Relaxed surfaces of Ti2C (Fd-3m)

Miller indices refer to the conventional cell with roughly a = 8.6 Å. A slab's termination, or an adsorbate's site, needn't be the most stable one. Unless it was free, the lattice is the bulk crystal's, which may come from another functional.

A (111) slab (24 C and 48 Ti atoms), relaxed in r2SCAN+rVV10:
72
Lattice="6.0812 0 0 0 10.533 0 0 0 29.596" pbc="T T F"
Ti 1.513 0.941 8.663
Ti 4.576 0.974 8.676
Ti 0.018 3.391 8.662
Ti 3.017 3.364 8.664
Ti 1.525 6.074 8.716
Ti 4.57 6.134 8.716
Ti 0.01 8.809 8.721
Ti 3.043 8.805 8.723
C 3.055 6.995 9.743
C 6.08 6.998 9.744
C 1.525 4.346 9.797
C 1.528 9.73 9.768
C 4.566 9.697 9.77
Ti 4.567 7.951 11.034
Ti 4.567 2.646 11.146
Ti 1.524 2.713 11.093
Ti 0.09 5.247 11.076
Ti 2.962 5.246 11.074
Ti 1.526 7.9 11.069
Ti 3.089 10.484 11.071
Ti 6.045 10.483 11.073
C 4.567 0.886 12.32
C 0.008 3.512 12.332
C 3.042 3.51 12.331
C 1.527 6.133 12.355
C 3.054 8.788 12.352
C 6.08 8.788 12.353
Ti 3.119 1.797 13.527
Ti 6.014 1.798 13.528
Ti 4.566 4.307 13.522
Ti 1.526 4.373 13.466
Ti 0.075 7.066 13.504
Ti 2.978 7.067 13.503
Ti 1.527 9.574 13.515
Ti 4.567 9.67 13.454
C 4.566 2.633 14.798
C 1.527 7.9 14.798
Ti 1.526 0.894 16.13
Ti 4.566 0.959 16.074
Ti 3.119 3.469 16.068
Ti 6.014 3.469 16.068
Ti 4.567 6.129 16.142
Ti 1.527 6.226 16.081
Ti 0.075 8.733 16.092
Ti 2.978 8.733 16.092
C 3.054 7.011 17.244
C 6.08 7.011 17.243
C 1.527 9.666 17.241
C 0.008 1.755 17.264
C 3.042 1.756 17.265
C 4.567 4.381 17.276
Ti 4.567 2.62 18.45
Ti 0.09 0.019 18.52
Ti 2.962 0.021 18.522
Ti 1.524 2.554 18.503
Ti 3.089 5.316 18.525
Ti 6.045 5.317 18.523
Ti 1.526 7.899 18.527
Ti 4.567 7.849 18.562
C 1.525 0.921 19.799
C 1.528 6.07 19.828
C 4.566 6.102 19.826
C 3.055 8.805 19.853
C 6.08 8.802 19.852
Ti 0.018 1.876 20.934
Ti 3.017 1.903 20.932
Ti 1.513 4.326 20.933
Ti 4.576 4.293 20.92
Ti 0.01 6.99 20.875
Ti 3.043 6.995 20.873
Ti 1.525 9.725 20.88
Ti 4.57 9.665 20.88

A (111) slab (12 C and 24 Ti atoms), relaxed in r2SCAN+rVV10 with the first 12 atoms held:
36
Lattice="6.0812 0 0 -3.0406 5.2665 0 0 0 28.3247" pbc="T T F"
C -1.52 4.389 12.315
Ti 1.52 2.633 13.646
Ti -1.52 2.718 13.587
Ti -2.967 5.224 13.587
Ti -0.073 5.224 13.587
C 1.52 0.878 14.798
C 0 3.511 14.798
C 3.041 3.511 14.798
Ti -1.52 4.389 15.95
Ti 0.073 1.798 16.009
Ti 2.967 1.798 16.009
Ti 1.52 4.304 16.009
C 4.561 0.878 7.539
Ti -0.092 1.702 8.613
Ti 3.132 1.702 8.613
Ti 1.52 4.495 8.613
Ti -1.52 4.389 8.7
C 0 0 9.838
C 3.04 0 9.838
C -1.52 2.634 9.838
Ti 4.561 0.878 11.041
Ti 1.52 0.798 11.057
Ti -0.069 3.551 11.057
Ti 3.11 3.551 11.057
C 1.52 2.633 17.277
Ti 1.52 0.961 18.549
Ti 0.072 3.469 18.549
Ti 2.969 3.469 18.549
Ti 4.561 0.878 18.601
C -0.002 1.754 19.768
C 3.043 1.754 19.768
C 1.52 4.391 19.768
Ti 1.52 2.633 20.893
Ti 3.13 0.052 20.956
Ti 5.992 0.052 20.956
Ti 4.561 2.53 20.956

A (100) slab (12 C and 24 Ti atoms), relaxed in r2SCAN+rVV10:
36
Lattice="6.0812 0 0 0 6.0812 0 0 0 25.5537" pbc="T T F"
C 3.055 0 7.326
C 6.067 0 7.326
Ti 1.52 1.424 7.502
Ti 4.561 1.401 7.542
Ti 1.52 4.658 7.502
Ti 4.561 4.68 7.542
Ti 0.053 0 9.511
Ti 2.987 0 9.511
C 1.52 1.507 9.567
Ti 0.083 3.041 9.587
Ti 2.958 3.041 9.587
C 1.52 4.574 9.567
Ti 1.52 1.595 11.654
C 0.002 3.041 11.698
C 3.038 3.041 11.698
Ti 1.52 4.486 11.654
Ti 4.561 1.601 11.752
Ti 4.561 4.48 11.752
Ti 3.121 3.041 13.802
Ti 6 3.041 13.802
Ti 3.116 0 13.899
Ti 6.006 0 13.899
C 4.561 1.518 13.856
C 4.561 4.563 13.856
C 0.014 0 15.987
C 3.027 0 15.987
Ti 4.561 1.438 15.967
Ti 1.52 1.467 16.043
Ti 1.52 4.614 16.043
Ti 4.561 4.644 15.967
Ti 0.119 3.041 18.012
Ti 2.922 3.041 18.012
Ti 0.097 0 18.052
Ti 2.944 0 18.052
C 1.52 1.535 18.228
C 1.52 4.546 18.228
